Relaxed point defects in InAlO3 (P63/mmc)

Each is one defect in a periodic cell, named by the atoms that it adds and removes. Nearby atoms may have rearranged, and its site needn't be the most stable one. Unless it was free, the lattice is the bulk crystal's, which may come from another functional.

One interstitial Cu atom (Al18CuIn18O54, charge +2, atomic moments summing to 1 μB), loosely relaxed in r2SCAN:
91
Lattice="9.7531 0 0 4.8765 8.4464 0 0 0 11.8731" pbc="T T T"
In 6.502 0.005 0.021
In 4.878 2.816 0.038
In 3.254 5.63 0.024
In 9.755 5.632 0.058
O 3.123 1.806 1.11
O 6.499 1.88 1.108
O 9.757 1.954 1.105
O 11.392 4.649 1.088
O 4.878 4.688 1.108
O 8.114 4.684 1.108
O 6.568 7.465 1.105
O 9.722 7.543 1.088
O 13.072 7.549 1.081
Cu 1.515 0.873 1.676
O 0.138 0.081 2.921
O 4.858 2.805 2.936
O 9.756 5.634 2.931
O 13.002 5.646 2.945
Al 13.006 7.51 2.939
O 11.39 8.438 2.946
O 3.233 0.005 3.022
Al 6.488 1.872 2.982
O 1.621 2.804 3.027
O 8.091 2.834 2.992
Al 4.865 4.683 2.982
Al 8.13 4.694 2.985
Al 11.382 4.707 2.965
O 6.5 5.587 2.995
Al 9.766 7.506 2.964
Al 3.299 1.907 3.092
Al 9.676 1.998 3.101
Al 6.566 7.378 3.099
O 6.482 1.883 4.844
O 4.87 4.673 4.844
O 11.378 4.701 4.83
O 9.756 7.506 4.829
O 13.076 7.55 4.786
O 3.262 1.884 4.904
O 9.73 1.883 4.901
O 8.146 4.702 4.855
O 6.495 7.486 4.899
In 6.515 0 5.906
In 13.01 5.644 5.907
In 0.005 0.003 6
In 4.877 2.818 6.006
In 8.111 2.827 5.976
In 11.381 2.836 5.958
In 6.503 5.612 5.973
In 9.766 5.64 5.958
In 8.144 8.439 5.959
O 1.639 0.948 7.05
O 4.886 0.915 7.036
O 8.119 0.932 7.032
O 3.234 3.776 7.037
O 6.502 3.756 7.039
O 9.763 3.755 7.036
O 4.867 6.567 7.032
O 8.132 6.578 7.035
O 11.409 6.59 7.006
Al 1.628 0.941 8.891
Al 4.897 0.946 8.894
Al 8.102 0.951 8.888
O 4.874 2.816 8.873
O 8.124 2.822 8.892
Al 3.267 3.771 8.894
Al 6.497 3.752 8.909
Al 9.738 3.777 8.889
O 6.505 5.626 8.894
O 9.777 5.646 8.88
O 12.999 5.636 8.92
Al 4.873 6.542 8.888
Al 8.139 6.547 8.889
Al 11.388 6.577 8.903
O 11.379 8.442 8.922
O 14.622 8.443 8.946
O 11.379 2.826 8.97
O 8.135 8.443 8.967
O 1.615 0.933 10.787
O 4.91 0.987 10.783
O 8.086 0.98 10.77
O 6.478 3.739 10.777
O 3.311 3.761 10.783
O 9.69 3.797 10.764
O 4.89 6.513 10.77
O 8.134 6.496 10.764
O 11.38 6.571 10.814
In 14.558 8.405 11.639
In 11.361 2.906 11.656
In 8.195 8.386 11.659
In 8.095 2.837 11.86
In 6.504 5.591 11.857

One interstitial P atom (Al18In18O54P, charge -1), loosely relaxed in r2SCAN:
91
Lattice="9.7531 0 0 4.8765 8.4464 0 0 0 11.8731" pbc="T T T"
In 8.133 2.832 0.018
In 12.993 5.623 0.019
In 4.883 2.814 0.126
In 9.759 5.629 0.054
O 6.524 1.832 1.122
O 3.213 1.869 1.112
O 9.811 2.302 1.104
O 4.881 4.724 1.12
O 8.112 4.7 1.093
O 11.381 4.68 1.089
O 6.831 7.34 1.083
O 9.755 7.508 1.087
O 12.49 7.227 1.239
P 14.267 8.289 2.125
O 1.005 0.585 2.834
Al 9.784 2.094 2.941
O 9.744 5.621 2.947
Al 6.693 7.44 2.936
Al 3.198 1.84 2.977
Al 6.51 1.856 2.995
O 4.871 2.804 2.958
O 8.082 2.882 3.008
Al 4.868 4.689 2.996
Al 8.117 4.691 2.98
Al 11.348 4.694 2.978
O 6.53 5.575 3.038
Al 9.738 7.474 2.981
O 8.263 8.422 3.045
O 11.432 2.947 3.105
O 3.191 5.489 3.08
Al 12.658 7.284 3.1
O 11.234 8.441 3.127
O 9.687 1.872 4.827
O 6.471 7.477 4.827
O 3.254 1.856 4.859
O 6.494 1.891 4.878
O 4.864 4.669 4.879
O 8.166 4.702 4.886
O 11.314 4.758 4.918
O 9.729 7.42 4.917
O 12.974 7.465 4.885
In 11.36 2.82 5.839
In 8.114 2.817 5.949
In 6.497 5.616 5.894
In 8.112 8.428 5.907
In 11.348 8.444 5.922
In 14.623 8.444 5.919
In 4.867 2.805 5.973
In 3.241 5.606 5.992
In 9.737 5.623 6.082
O 1.611 0.949 7.007
O 4.867 0.924 7.035
O 8.126 0.916 7.031
O 3.224 3.724 7.034
O 9.762 3.687 7.045
O 6.501 3.766 7.045
O 4.889 6.578 7.034
O 8.057 6.584 7.049
O 11.41 6.607 7.064
O 9.752 5.63 8.797
O 0.013 0.003 8.929
O 3.258 0.013 8.898
O 6.499 0.016 8.929
Al 1.645 0.95 8.864
Al 4.877 0.947 8.908
Al 8.118 0.942 8.894
O 1.641 2.816 8.937
O 4.879 2.813 8.876
O 8.115 2.806 8.901
Al 3.262 3.746 8.908
Al 6.496 3.745 8.919
Al 9.752 3.751 8.897
O 3.265 5.616 8.885
O 6.491 5.618 8.944
Al 4.878 6.555 8.892
Al 8.125 6.569 8.899
Al 11.38 6.57 8.904
O 1.678 0.954 10.747
O 9.738 3.81 10.722
O 11.362 6.539 10.73
O 8.183 6.553 10.725
O 8.127 0.942 10.775
O 4.884 0.981 10.784
O 6.483 3.72 10.797
O 3.308 3.757 10.783
O 4.856 6.556 10.773
In 0.081 0.027 11.671
In 11.403 2.868 11.799
In 6.529 5.616 11.833
In 11.367 8.431 11.839
In 8.184 8.442 11.856

One interstitial P atom (Al18In18O54P, charge +1), loosely relaxed in r2SCAN:
91
Lattice="9.7531 0 0 4.8765 8.4464 0 0 0 11.8731" pbc="T T T"
In 9.746 5.665 -0.001
In 8.1 2.828 0.052
In 3.274 5.651 0.094
In 8.13 8.427 0.065
O 6.506 1.857 1.117
O 4.912 4.658 1.13
O 8.133 4.69 1.124
O 11.365 4.803 1.061
O 6.468 7.435 1.092
O 9.786 7.508 1.097
O 13.016 7.535 1.101
O 9.492 1.746 1.29
O 3.53 1.867 1.287
P 1.519 1.875 1.47
O 11.152 2.888 2.816
Al 11.352 4.771 2.911
O 3.251 5.616 2.935
Al 6.52 1.854 3.002
O 8.051 2.837 3.038
Al 4.895 4.696 2.996
Al 8.104 4.704 2.999
O 6.5 5.646 3.029
O 9.736 5.632 2.994
Al 6.495 7.53 2.975
Al 9.793 7.458 2.984
Al 12.984 7.468 2.989
O 8.202 8.329 2.989
O 11.383 8.429 2.993
Al 3.545 1.677 3.081
O 4.967 2.813 3.113
O 14.565 8.38 3.098
Al 9.502 1.771 3.165
O 3.213 1.844 4.822
O 11.394 4.631 4.79
O 6.541 1.829 4.892
O 9.725 1.879 4.918
O 4.849 4.706 4.861
O 8.138 4.665 4.87
O 6.529 7.55 4.865
O 9.768 7.503 4.867
O 12.967 7.451 4.872
In 1.625 2.808 5.936
In 4.896 2.809 5.897
In 6.508 5.638 5.897
In 9.761 5.62 5.893
In 4.866 8.406 5.938
In 8.106 2.813 6.049
In 3.243 5.613 5.976
In 8.137 8.417 6.018
In 11.381 8.42 5.967
O 8.142 0.896 7.045
O 1.611 0.965 7.044
O 4.88 0.955 7.025
O 3.25 3.705 7.013
O 6.47 3.782 7.028
O 9.792 3.761 7.03
O 8.131 6.527 7.032
O 11.359 6.541 7.032
O 4.907 6.558 7.03
O 8.114 2.809 8.825
Al 3.33 3.788 8.842
O 3.262 5.636 8.832
O 8.15 8.43 8.845
O 6.501 0.001 8.918
Al 1.633 0.87 8.874
Al 4.882 0.936 8.903
Al 8.128 0.928 8.901
O 4.903 2.805 8.898
Al 6.504 3.757 8.898
Al 9.693 3.798 8.853
O 6.515 5.628 8.931
O 9.757 5.645 8.909
Al 4.885 6.552 8.898
Al 8.137 6.563 8.907
Al 11.384 6.565 8.903
O 4.87 8.423 8.915
O 11.39 2.842 9.003
O 1.652 0.814 10.719
O 3.406 3.849 10.715
O 9.6 3.809 10.718
O 4.841 0.942 10.789
O 8.154 0.975 10.777
O 6.529 3.741 10.771
O 4.861 6.522 10.772
O 8.134 6.587 10.787
O 11.414 6.562 10.766
In 11.4 2.985 11.253
In 4.87 8.386 11.795
In 4.927 2.823 11.86
In 6.512 5.61 11.853
In 11.386 8.445 11.851

One interstitial P atom (Al18In18O54P, charge +3), loosely relaxed in r2SCAN:
91
Lattice="9.7531 0 0 4.8765 8.4464 0 0 0 11.8731" pbc="T T T"
In 3.285 0.033 0.009
In 6.482 0.033 0.012
In 1.67 2.83 0.011
In 8.098 2.831 0.007
In 3.269 5.599 0.008
In 6.5 5.6 0.012
O 3.237 1.869 1.11
O 6.533 1.871 1.11
O 4.884 4.723 1.11
O 8.146 4.702 1.083
O 11.374 4.704 1.083
O 9.758 7.499 1.083
P 0.005 0.003 1.266
O 9.764 1.661 1.326
O 6.322 7.626 1.323
O 13.197 7.619 1.319
Al 3.264 1.885 2.991
Al 6.506 1.885 2.99
O 4.884 2.82 2.969
O 8.148 2.848 2.97
O 11.374 2.848 2.971
Al 4.885 4.692 2.99
Al 8.149 4.705 2.976
Al 11.372 4.704 2.977
O 6.54 5.633 2.967
O 9.76 5.635 2.979
O 12.98 5.632 2.971
Al 9.76 7.497 2.977
O 4.877 8.444 2.954
O 8.152 8.426 2.973
O 11.368 8.426 2.968
Al 9.761 2.043 3.168
Al 6.648 7.432 3.168
Al 12.873 7.433 3.169
O 3.232 1.867 4.834
O 6.536 1.865 4.833
O 4.885 4.728 4.833
O 8.13 4.695 4.842
O 11.389 4.694 4.843
O 9.761 7.517 4.842
O 9.761 1.856 4.922
O 6.487 7.524 4.922
O 13.031 7.525 4.924
In 4.885 2.821 5.872
In 9.76 5.636 5.901
In 3.291 0.006 5.97
In 6.476 0.005 5.973
In 1.65 2.848 5.973
In 8.119 2.849 5.969
In 3.242 5.607 5.969
In 6.526 5.608 5.973
In 0.008 0.005 6.056
O 1.663 0.96 7.016
O 4.884 0.988 7.023
O 8.108 0.962 7.016
O 3.298 3.739 7.023
O 6.474 3.737 7.023
O 9.761 3.791 7.032
O 4.884 6.541 7.016
O 8.163 6.561 7.032
O 11.36 6.559 7.033
O 0.009 0.006 8.831
Al 1.784 1.031 8.806
Al 7.986 1.033 8.804
Al 4.886 6.401 8.804
Al 4.885 0.952 8.896
O 4.886 2.822 8.941
O 8.132 2.867 8.864
O 11.392 2.867 8.861
Al 3.266 3.756 8.896
Al 6.505 3.757 8.896
Al 9.762 3.764 8.895
O 6.548 5.612 8.86
O 12.977 5.611 8.864
Al 8.139 6.575 8.895
Al 11.385 6.574 8.895
O 8.178 8.435 8.864
O 11.347 8.435 8.861
O 9.762 5.638 9.046
O 1.815 1.05 10.669
O 7.95 1.051 10.668
O 4.886 6.36 10.668
In 0.006 0.004 10.845
O 4.885 0.945 10.783
O 9.763 3.657 10.833
O 3.259 3.759 10.783
O 6.511 3.762 10.782
O 8.047 6.627 10.833
O 11.475 6.628 10.833
In 4.885 2.821 11.843
In 9.761 5.636 11.807

One interstitial P atom (Al18In18O54P, charge +5), loosely relaxed in r2SCAN:
91
Lattice="9.7531 0 0 4.8765 8.4464 0 0 0 11.8731" pbc="T T T"
O 9.761 1.47 1.115
O 3.235 1.868 1.094
O 6.529 1.87 1.095
O 4.882 4.721 1.095
O 8.15 4.706 1.062
O 11.354 4.707 1.058
O 9.75 7.481 1.058
O 6.155 7.72 1.105
O 13.375 7.72 1.256
P 0.041 0.021 1.577
O 8.197 2.822 2.889
O 11.328 2.827 2.889
Al 8.152 4.708 2.944
Al 11.352 4.699 2.942
O 6.542 5.689 2.888
O 12.96 5.65 2.889
Al 9.744 7.482 2.942
O 8.111 8.397 2.89
O 11.374 8.398 2.886
Al 3.254 1.879 2.973
Al 6.508 1.879 2.97
O 4.881 2.818 2.967
Al 4.88 4.697 2.97
O 9.753 5.631 2.975
O 0.123 0.064 3.111
Al 12.762 7.368 3.228
Al 9.767 2.132 3.301
Al 6.728 7.393 3.307
O 3.198 1.847 4.806
O 6.567 1.851 4.8
O 8.099 4.677 4.808
O 11.406 4.675 4.807
O 4.887 4.763 4.801
O 9.753 7.542 4.807
O 13.028 7.523 4.928
O 9.759 1.891 5.003
O 6.518 7.505 5.008
In 4.883 2.82 5.791
In 9.758 5.635 5.847
In 3.308 0.008 6.03
In 6.471 0.005 5.993
In 1.661 2.862 6.029
In 8.108 2.858 6.024
In 3.24 5.603 5.991
In 6.529 5.594 6.029
In 0.007 0.005 6.094
O 1.664 0.962 7.029
O 4.896 1.012 7.017
O 8.102 0.952 7.023
O 3.323 3.736 7.016
O 6.449 3.723 7.023
O 4.873 6.543 7.023
O 11.345 6.551 7.034
O 9.758 3.826 7.05
O 8.193 6.54 7.052
O 0.008 0.006 8.839
Al 1.769 1.023 8.812
Al 8.007 1.013 8.811
Al 4.878 6.429 8.811
O 3.296 0.002 8.877
Al 4.888 0.967 8.884
O 8.124 2.846 8.881
O 11.401 2.857 8.876
Al 6.489 3.747 8.889
Al 3.28 3.752 8.884
Al 9.761 3.759 8.903
O 6.525 5.615 8.879
O 12.99 5.614 8.886
Al 8.135 6.576 8.904
Al 11.392 6.578 8.897
O 11.357 8.445 8.885
O 4.884 2.821 8.952
O 9.768 5.641 9.124
O 1.75 1.013 10.714
O 8.025 0.998 10.733
O 4.876 6.451 10.731
O 4.886 0.955 10.773
O 9.759 3.616 10.843
O 3.268 3.754 10.772
O 6.5 3.755 10.773
O 8.01 6.644 10.842
In 0.014 0.009 10.893
O 11.513 6.649 10.854
In 9.757 5.633 11.741
In 4.882 2.82 11.83
In 3.309 0.041 11.861
In 6.452 0.04 11.871
In 1.69 2.848 11.863
In 8.077 2.845 11.866
In 3.26 5.568 11.868
In 6.502 5.574 11.868

One interstitial P atom (Al18In18O54P, atomic moments summing to 0.6 μB), loosely relaxed in r2SCAN:
91
Lattice="9.7531 0 0 4.8765 8.4464 0 0 0 11.8731" pbc="T T T"
In 8.117 2.833 0.032
In 9.747 5.623 0.047
In 8.159 8.436 0.034
In 4.874 2.809 0.103
O 6.518 1.83 1.128
O 3.217 1.87 1.132
O 4.87 4.72 1.128
O 8.111 4.693 1.116
O 11.365 4.675 1.104
O 6.757 7.335 1.136
O 9.749 7.497 1.1
O 9.761 2.21 1.154
O 12.524 7.244 1.184
P 14.261 8.283 1.911
O 0.865 0.503 2.809
O 3.391 0.007 3.036
Al 3.247 1.871 2.998
Al 6.505 1.871 3.003
Al 9.828 2.137 3
O 4.884 2.815 2.972
O 8.102 2.857 3.026
Al 4.875 4.69 3.003
Al 8.121 4.689 2.996
Al 11.363 4.704 2.992
O 9.748 5.625 2.96
Al 6.755 7.45 2.987
Al 9.75 7.482 2.991
O 6.385 0.007 3.104
O 1.707 2.935 3.087
O 3.21 5.526 3.065
O 6.525 5.594 3.053
Al 12.672 7.314 3.062
O 9.718 1.888 4.84
O 6.504 7.492 4.836
O 13.013 7.496 4.845
O 3.259 1.862 4.874
O 6.501 1.891 4.882
O 4.867 4.68 4.88
O 8.165 4.698 4.884
O 11.33 4.75 4.904
O 9.742 7.437 4.903
In 0.01 0.005 5.908
In 6.488 0 5.918
In 11.379 2.829 5.893
In 6.503 5.621 5.909
In 8.133 8.437 5.946
In 4.873 2.811 5.98
In 8.12 2.819 5.963
In 3.248 5.619 5.971
In 9.744 5.625 6.06
O 1.606 0.943 7.022
O 4.884 0.928 7.039
O 8.144 0.907 7.035
O 3.235 3.74 7.038
O 9.763 3.703 7.044
O 6.5 3.767 7.043
O 4.886 6.596 7.033
O 8.075 6.578 7.045
O 11.412 6.605 7.048
O 9.745 5.625 8.825
O 3.26 0.003 8.883
O 6.489 0.007 8.929
Al 4.871 0.945 8.912
Al 1.67 0.964 8.866
Al 8.091 0.956 8.88
O 1.634 2.822 8.92
O 4.876 2.813 8.882
O 8.114 2.816 8.89
Al 3.256 3.744 8.912
Al 6.494 3.747 8.918
Al 9.75 3.749 8.904
O 3.253 5.613 8.887
O 6.499 5.615 8.927
Al 4.878 6.523 8.878
Al 8.123 6.565 8.904
Al 11.372 6.563 8.895
O 0.013 0.003 9.003
O 1.719 0.978 10.75
O 11.347 6.531 10.73
O 4.855 0.97 10.788
O 8.071 0.975 10.756
O 3.282 3.736 10.788
O 6.48 3.722 10.799
O 9.738 3.774 10.752
O 4.859 6.49 10.754
O 8.151 6.563 10.752
In 0.049 0.012 11.455
In 11.332 8.429 11.814
In 11.385 2.846 11.861
In 6.519 5.603 11.861
In 12.973 5.595 11.863

One interstitial P atom (Al18In18O54P, charge +2, atomic moments summing to 0.7 μB), loosely relaxed in r2SCAN:
91
Lattice="9.7531 0 0 4.8765 8.4464 0 0 0 11.8731" pbc="T T T"
In 4.913 2.823 -0.001
In 8.096 2.822 0.051
In 3.266 5.651 0.103
In 9.743 5.653 0.054
O 6.489 1.855 1.114
O 4.894 4.648 1.132
O 8.125 4.672 1.131
O 11.367 4.751 1.11
O 6.489 7.493 1.105
O 9.751 7.532 1.103
O 13.017 7.551 1.104
O 9.642 1.805 1.302
O 3.362 1.854 1.316
P 1.628 2.042 1.319
O 1.605 2.684 2.829
Al 11.376 4.81 2.944
O 3.265 5.635 2.945
Al 6.504 1.847 3.004
O 8.071 2.804 3.02
Al 4.895 4.687 3.003
Al 8.106 4.688 3.003
O 6.5 5.631 3.007
O 9.737 5.637 2.983
Al 6.501 7.489 3.006
Al 9.763 7.487 2.986
Al 12.993 7.488 2.986
O 8.15 8.391 3.017
O 11.377 8.428 2.989
O 4.933 2.8 3.067
O 4.852 8.392 3.062
Al 3.477 1.74 3.169
Al 9.531 1.752 3.164
O 11.389 4.598 4.772
O 6.519 1.841 4.882
O 3.235 1.857 4.91
O 9.751 1.88 4.911
O 4.857 4.685 4.858
O 8.133 4.661 4.857
O 6.517 7.526 4.877
O 9.754 7.501 4.857
O 12.986 7.474 4.857
In 3.249 5.621 5.945
In 6.504 5.627 5.918
In 9.757 5.621 5.89
In 11.379 8.42 5.949
In 1.624 2.806 5.988
In 4.905 2.807 5.959
In 8.102 2.805 6.017
In 4.868 8.404 5.959
In 8.138 8.405 6.021
O 4.889 0.928 7.039
O 8.132 0.9 7.041
O 3.253 3.739 7.014
O 6.488 3.778 7.035
O 9.767 3.764 7.014
O 4.895 6.548 7.033
O 8.127 6.523 7.033
O 11.368 6.54 7.016
O 1.612 0.946 7.052
O 8.108 2.802 8.837
Al 3.352 3.811 8.826
Al 9.657 3.816 8.824
Al 1.626 0.844 8.864
Al 4.883 0.93 8.902
Al 8.125 0.928 8.903
O 4.902 2.801 8.879
Al 6.504 3.753 8.906
O 6.507 5.623 8.933
O 13.008 5.649 8.854
O 9.758 5.651 8.891
Al 4.88 6.55 8.903
Al 8.133 6.55 8.903
Al 11.381 6.562 8.902
O 4.861 8.418 8.919
O 8.148 8.419 8.873
O 11.381 2.858 8.954
O 11.38 8.44 8.954
O 1.641 0.836 10.709
O 9.562 3.838 10.703
O 3.428 3.857 10.705
O 4.826 0.961 10.803
O 8.164 0.982 10.8
O 6.517 3.736 10.78
O 4.866 6.523 10.789
O 8.132 6.547 10.788
O 11.394 6.535 10.795
In 11.376 3.024 11.079
In 4.873 8.388 11.799
In 11.38 8.439 11.843
In 6.504 5.608 11.867
In 8.128 8.388 11.852

One interstitial P atom (Al18In18O54P, charge +4, atomic moments summing to 0.8 μB), relaxed in r2SCAN:
91
Lattice="9.7531 0 0 4.8765 8.4464 0 0 0 11.8731" pbc="T T T"
In 6.464 0.036 0.006
In 1.681 2.842 0
In 8.087 2.843 0.002
In 3.263 5.581 0.005
In 6.505 5.583 0.003
O 3.232 1.866 1.099
O 6.535 1.868 1.101
O 4.884 4.727 1.101
O 8.152 4.707 1.073
O 11.365 4.705 1.072
O 9.757 7.49 1.072
O 9.761 1.596 1.282
O 6.262 7.657 1.283
O 13.264 7.658 1.29
P 0.01 0.007 1.391
O 8.162 2.843 2.936
O 11.358 2.842 2.937
O 6.543 5.647 2.935
O 12.974 5.644 2.932
O 8.141 8.416 2.938
O 11.375 8.414 2.932
O 0.017 0.011 3.011
Al 3.261 1.883 2.982
Al 6.507 1.884 2.982
O 4.883 2.819 2.958
Al 4.885 4.694 2.982
Al 8.153 4.707 2.967
Al 11.365 4.705 2.967
O 9.759 5.634 2.975
Al 9.757 7.49 2.967
Al 9.761 2.069 3.194
Al 6.672 7.419 3.194
Al 12.841 7.414 3.191
O 3.223 1.862 4.821
O 6.544 1.86 4.821
O 4.883 4.738 4.82
O 8.123 4.69 4.832
O 11.397 4.69 4.831
O 9.761 7.526 4.831
O 9.76 1.87 4.935
O 6.498 7.518 4.934
O 13.023 7.519 4.929
In 4.884 2.821 5.848
In 9.761 5.636 5.886
In 3.295 0.006 5.981
In 6.474 0.005 5.983
In 1.652 2.852 5.983
In 8.117 2.852 5.982
In 3.241 5.605 5.981
In 6.528 5.605 5.983
In 0.008 0.005 6.05
O 1.659 0.959 7.015
O 4.885 0.992 7.023
O 8.111 0.959 7.015
O 3.301 3.736 7.023
O 6.47 3.736 7.022
O 9.762 3.8 7.042
O 4.884 6.546 7.014
O 8.171 6.557 7.041
O 11.355 6.556 7.04
O 0.009 0.006 8.833
Al 1.771 1.023 8.803
Al 7.999 1.025 8.802
Al 4.886 6.416 8.802
Al 4.885 0.961 8.889
O 4.887 2.823 8.941
O 8.129 2.855 8.878
O 11.397 2.854 8.88
Al 3.274 3.752 8.889
Al 6.498 3.753 8.89
Al 9.763 3.759 8.898
O 6.536 5.614 8.878
O 12.99 5.614 8.879
Al 8.136 6.577 8.898
Al 11.39 6.577 8.897
O 8.169 8.445 8.881
O 11.356 8.445 8.878
O 9.765 5.639 9.081
O 1.767 1.021 10.706
O 7.996 1.025 10.706
O 4.885 6.412 10.706
O 4.885 0.954 10.778
O 9.761 3.639 10.84
O 3.267 3.754 10.778
O 6.503 3.756 10.778
O 8.031 6.635 10.84
O 11.495 6.638 10.843
In 0.003 0.002 10.872
In 4.884 2.821 11.847
In 9.761 5.636 11.779
In 3.301 0.036 11.872

One interstitial Fe atom (Al18FeIn18O54, charge +2, atomic moments summing to 3.9 μB), loosely relaxed in r2SCAN:
91
Lattice="9.7531 0 0 4.8765 8.4464 0 0 0 11.8731" pbc="T T T"
In 6.508 0.005 0.034
In 4.891 2.825 0.027
In 8.098 2.832 0.004
In 3.257 5.635 0.036
In 6.501 5.598 0.002
In 9.753 5.631 0.061
O 3.193 1.844 1.081
O 6.497 1.882 1.113
O 9.755 1.914 1.101
O 11.389 4.635 1.078
O 4.879 4.687 1.113
O 8.113 4.686 1.114
O 6.534 7.491 1.102
O 9.709 7.547 1.078
O 13.069 7.547 1.088
Fe 1.612 0.93 1.639
O 9.757 5.634 2.931
O 12.997 5.641 2.944
O 11.383 8.435 2.945
O 3.212 0.005 3.002
O 0.114 0.066 2.964
Al 6.487 1.868 2.985
O 1.61 2.78 3.003
O 4.861 2.807 2.963
O 8.092 2.826 2.99
Al 4.861 4.685 2.985
Al 8.127 4.692 2.986
Al 11.377 4.696 2.956
O 6.494 5.595 2.992
Al 9.755 7.506 2.956
Al 13.014 7.514 2.951
Al 3.308 1.91 3.131
Al 9.661 1.965 3.121
Al 6.531 7.384 3.121
O 6.486 1.879 4.849
O 4.869 4.679 4.848
O 11.377 4.68 4.822
O 9.741 7.514 4.822
O 13.055 7.537 4.803
O 3.256 1.88 4.924
O 9.731 1.889 4.918
O 8.138 4.698 4.852
O 6.5 7.484 4.919
In 9.763 5.637 5.934
In 13.002 5.64 5.909
In 11.386 8.441 5.908
In 9.75 0.001 5.993
In 4.882 2.82 6.004
In 8.11 2.825 5.987
In 11.374 2.836 5.977
In 6.502 5.61 5.984
In 8.142 8.434 5.978
O 4.887 0.918 7.036
O 8.118 0.928 7.033
O 3.236 3.774 7.036
O 6.502 3.755 7.041
O 9.76 3.766 7.038
O 4.863 6.568 7.032
O 8.139 6.57 7.038
O 11.394 6.58 7.002
O 1.637 0.946 7.057
Al 1.627 0.941 8.886
Al 4.909 0.947 8.889
Al 8.104 0.949 8.889
O 4.877 2.818 8.872
O 8.124 2.82 8.884
Al 3.273 3.78 8.889
Al 6.499 3.754 8.913
Al 9.731 3.783 8.887
O 6.503 5.627 8.886
O 9.777 5.646 8.891
O 12.997 5.644 8.911
Al 4.872 6.546 8.888
Al 8.14 6.538 8.887
Al 11.386 6.575 8.902
O 11.384 8.436 8.912
O 14.623 8.444 8.947
O 11.378 2.836 8.973
O 8.144 8.438 8.972
O 1.627 0.94 10.767
O 4.934 0.99 10.769
O 8.085 0.981 10.769
O 6.49 3.748 10.778
O 3.324 3.78 10.769
O 9.677 3.797 10.763
O 4.89 6.514 10.769
O 8.127 6.484 10.763
O 11.379 6.571 10.818
In 11.367 2.923 11.601
In 8.214 8.385 11.601
In 14.559 8.407 11.641

One interstitial Fe atom (Al18FeIn18O54, charge +4, atomic moments summing to 1.9 μB), loosely relaxed in r2SCAN:
91
Lattice="9.7531 0 0 4.8765 8.4464 0 0 0 11.8731" pbc="T T T"
In 4.892 2.832 0.006
In 8.094 2.833 0.007
In 6.493 5.592 0.015
In 9.745 5.629 0.046
In 12.992 5.629 0.04
In 11.369 8.444 0.076
O 6.49 7.729 1.029
O 9.904 1.75 1.074
O 3.076 1.75 1.077
O 6.492 1.903 1.115
O 11.368 4.577 1.115
O 4.876 4.686 1.115
O 8.106 4.685 1.117
O 9.637 7.56 1.079
O 13.098 7.558 1.078
Fe 1.613 0.865 1.804
O 4.851 2.812 2.943
O 8.126 2.812 2.944
Al 11.366 4.78 2.928
O 6.489 5.666 2.931
O 9.744 5.652 2.931
O 12.988 5.653 2.932
Al 9.757 7.502 2.921
Al 12.979 7.504 2.921
O 11.366 8.433 2.905
O 0.165 0.07 2.973
O 3.055 0.071 2.974
Al 6.488 1.875 2.98
O 1.612 2.468 2.955
Al 4.857 4.701 2.981
Al 8.119 4.701 2.982
Al 3.358 1.91 3.217
Al 9.62 1.91 3.219
Al 6.488 7.383 3.313
O 11.368 4.576 4.737
O 6.49 1.883 4.826
O 4.887 4.696 4.831
O 8.095 4.696 4.832
O 9.668 7.558 4.762
O 13.066 7.557 4.763
O 3.263 1.877 4.972
O 9.718 1.875 4.974
O 6.489 7.486 5.037
In 9.748 5.63 5.863
In 12.99 5.63 5.861
In 11.369 8.439 5.88
In 4.884 2.828 6.013
In 8.099 2.828 6.013
In 11.368 2.827 6.051
In 6.492 5.603 6.071
In 8.146 8.438 6.072
In 14.591 8.439 6.075
O 11.37 6.557 6.948
O 4.907 0.924 7.042
O 8.076 0.925 7.043
O 3.239 3.797 7.032
O 9.747 3.797 7.033
O 4.814 6.549 7.048
O 8.172 6.55 7.048
O 1.617 0.937 7.089
O 6.492 3.737 7.055
Al 1.617 0.95 8.894
Al 4.919 0.951 8.889
Al 8.068 0.953 8.889
O 4.868 2.822 8.885
O 8.12 2.823 8.884
Al 3.264 3.784 8.891
Al 6.493 3.751 8.925
Al 9.722 3.783 8.891
O 6.494 5.626 8.864
O 9.773 5.641 8.938
O 12.969 5.641 8.94
Al 4.85 6.524 8.892
Al 8.137 6.522 8.892
Al 11.37 6.566 8.894
O 11.37 8.412 8.916
O 11.371 2.849 8.964
O 8.153 8.433 8.987
O 14.587 8.434 8.984
O 1.616 0.945 10.735
O 4.956 1.01 10.778
O 8.029 1.011 10.777
O 3.317 3.769 10.791
O 6.493 3.756 10.785
O 9.669 3.771 10.791
O 4.9 6.473 10.78
O 8.088 6.473 10.782
O 11.368 6.573 10.856
In 8.208 8.411 11.509
In 14.53 8.411 11.51
In 11.368 2.886 11.602
